Relaxed structures: Fm-3m Al(110) on Pnma MoO3(100)

4 cells of Al(110) on 3 of MoO3(100), with [001] along [001]; the film is strained by −1.7% and −1.9% in the plane and +2.0% along its normal. The learned potential PET-MAD placed the film on the substrate, for up to three pairs of terminations. DFT then relaxed up to 6 Å on each side of the interface, with the rest of the substrate held and the rest of the film rigid, and the same atoms of each slab alone.

The strained slab of Fm-3m Al(110) alone (Al36), relaxed in r2SCAN+rVV10:
36
Lattice="0 3.9015 0 -11.0606 0 0 0 0 25.6" pbc="T T F"
Al -10.454 0.032 7.163
Al -7.689 0.032 7.163
Al -4.923 0.032 7.163
Al -2.158 0.032 7.163
Al -9.071 1.983 8.473
Al -6.306 1.983 8.473
Al -3.541 1.983 8.473
Al -0.776 1.983 8.473
Al -10.454 0.032 9.933
Al -7.689 0.032 9.933
Al -4.924 0.032 9.933
Al -2.159 0.032 9.933
Al -9.072 1.983 11.341
Al -6.307 1.983 11.341
Al -3.541 1.983 11.341
Al -0.776 1.983 11.341
Al -10.455 0.032 12.796
Al -7.69 0.032 12.796
Al -4.925 0.032 12.796
Al -2.159 0.032 12.796
Al -9.071 1.981 14.254
Al -6.306 1.981 14.254
Al -3.541 1.981 14.254
Al -0.775 1.981 14.254
Al -10.453 0.032 15.656
Al -7.688 0.032 15.656
Al -4.923 0.032 15.656
Al -2.158 0.032 15.656
Al -9.07 1.982 17.129
Al -6.305 1.982 17.129
Al -3.54 1.982 17.129
Al -0.775 1.982 17.129
Al -10.452 0.033 18.497
Al -7.687 0.033 18.497
Al -4.922 0.033 18.497
Al -2.157 0.033 18.497
